Relaxed surfaces of Th2Al3Si (Pmm2)

Miller indices refer to the conventional cell with roughly a = 4.2 Å, b = 4.3 Å, c = 7.5 Å. A slab's termination, or an adsorbate's site, needn't be the most stable one. Unless it was free, the lattice is the bulk crystal's, which may come from another functional.

A (111) slab (15 Al, 5 Si and 10 Th atoms), relaxed in r2SCAN with the first 6 atoms held:
30
Lattice="6.0249 0 0 2.8976 8.0529 0 0 0 27.7353" pbc="T T F"
Al 3.242 3.517 13.419
Al 7.703 7.481 13.394
Th 1.793 0.573 13.855
Th 6.254 4.673 13.885
Al 4.806 1.769 14.338
Si 3.242 5.805 14.341
Al 4.534 1.619 7.746
Al 2.854 5.722 7.784
Th 1.653 2.834 8.421
Al 4.661 4.061 8.542
Th 6.094 6.957 8.472
Si 0.218 0.001 8.625
Al 1.642 0.545 10.636
Al 6.121 4.623 10.585
Th 4.669 1.707 11.063
Th 3.128 5.778 11.098
Si 6.146 6.92 11.528
Al 1.667 2.898 11.552
Al 6.36 2.384 16.228
Al 4.81 6.374 16.191
Th 3.349 3.568 16.676
Th 7.833 7.497 16.669
Si 6.39 4.69 17.127
Al 1.929 0.661 17.18
Al 7.787 5.224 19.214
Al 3.309 1.188 19.308
Th 6.337 2.441 19.327
Th 4.815 6.301 19.298
Si 3.507 3.58 19.784
Al 8.069 7.64 19.986

A (102) slab (15 Al, 5 Si and 10 Th atoms), relaxed in r2SCAN with the first 6 atoms held:
30
Lattice="4.3406 0 0 0 11.208 0 0 0 27.7104" pbc="T T F"
Si 2.17 1.115 13.386
Al 0 6.712 13.379
Th 2.17 4.295 13.809
Th 0 9.952 13.869
Al 0 1.915 14.281
Al 2.17 7.564 14.332
Al 0 1.605 7.774
Si 2.17 7.231 7.91
Th 0 5.09 8.434
Al 0 8.292 8.437
Th 2.17 10.628 8.389
Al 2.17 2.715 8.53
Si 2.17 4.206 10.579
Al 0 9.788 10.575
Th 0 1.85 11.041
Th 2.17 7.394 11.034
Al 0 5.023 11.498
Al 2.17 10.689 11.525
Al 0 3.609 16.159
Si 2.17 9.204 16.187
Th 2.17 1.201 16.602
Th 0 6.854 16.646
Al 2.17 4.469 17.124
Al 0 10.058 17.078
Si 2.17 6.02 19.076
Al 0 0.413 19.15
Th 2.17 9.189 19.221
Th 0 3.698 19.305
Al 2.17 1.51 19.925
Al 0 7.012 19.93

A (110) slab (30 Al, 10 Si and 20 Th atoms), relaxed in r2SCAN:
60
Lattice="6.0249 0 0 0 14.9383 0 0 0 30.6712" pbc="T T F"
Al 2.927 13.63 7.808
Si 3.015 1.111 7.967
Th 0.156 0.042 8.057
Al 4.685 2.504 9.141
Al 4.704 12.379 9.154
Al 4.396 5.03 9.252
Al 4.537 9.823 9.268
Th 1.637 3.508 9.408
Th 1.663 11.212 9.454
Al 0.205 6.225 10.519
Si 0.196 8.72 10.722
Si 0.099 1.21 10.847
Al 0.122 13.671 10.845
Th 3.148 0.001 10.883
Th 3.19 7.48 10.885
Al 1.672 2.424 12.343
Th 4.667 3.649 12.296
Al 1.637 4.966 12.256
Al 1.682 9.892 12.336
Th 4.693 11.14 12.338
Al 1.691 12.419 12.365
Al 3.228 6.203 13.782
Th 0.215 7.466 13.787
Si 3.254 8.674 13.808
Si 3.236 1.21 13.868
Al 3.25 13.689 13.881
Th 0.241 14.93 13.88
Al 4.809 2.423 15.337
Th 1.786 3.656 15.323
Al 4.792 4.94 15.302
Al 4.802 9.892 15.334
Th 1.8 11.125 15.348
Al 4.819 12.409 15.369
Al 0.337 6.22 16.79
Th 3.346 7.461 16.791
Si 0.351 8.679 16.804
Si 0.332 1.205 16.863
Al 0.358 13.673 16.889
Th 3.372 14.935 16.885
Al 1.905 2.423 18.335
Th 4.919 3.671 18.333
Al 1.896 4.949 18.306
Al 1.915 9.893 18.328
Th 4.944 11.118 18.375
Al 1.949 12.435 18.415
Th 0.397 0.011 19.786
Al 3.465 6.202 19.826
Th 0.438 7.47 19.788
Si 3.488 8.679 19.825
Si 3.391 1.251 19.949
Al 3.381 13.694 20.153
Th 1.924 3.743 21.217
Th 1.95 10.977 21.263
Al 5.075 2.354 21.403
Al 5.215 12.499 21.419
Al 4.907 4.91 21.517
Al 4.927 9.974 21.53
Th 3.431 7.511 22.614
Si 0.571 8.58 22.704
Al 0.66 6.16 22.864

A (010) slab (12 Al, 4 Si and 8 Th atoms), relaxed in r2SCAN with the first 12 atoms held:
24
Lattice="4.1782 0 0 0 7.4692 0 0 0 30.8123" pbc="T T F"
Al 2.089 1.251 12.151
Th 0 3.818 12.151
Si 2.089 6.253 12.151
Th 0 0.004 14.321
Al 2.089 2.529 14.321
Al 2.089 5.053 14.321
Al 2.089 1.251 16.491
Th 0 3.818 16.491
Si 2.089 6.253 16.491
Th 0 0.004 18.662
Al 2.089 2.529 18.662
Al 2.089 5.053 18.662
Al 2.089 1.303 7.598
Si 2.089 6.216 7.906
Th 0 3.886 7.96
Al 2.089 2.473 9.926
Al 2.089 5.014 10.021
Th 0 7.452 9.958
Si 2.089 6.258 20.836
Al 2.089 1.286 20.862
Th 0 3.81 20.859
Th 0 0.007 22.793
Al 2.089 5.095 23.082
Al 2.089 2.455 23.151
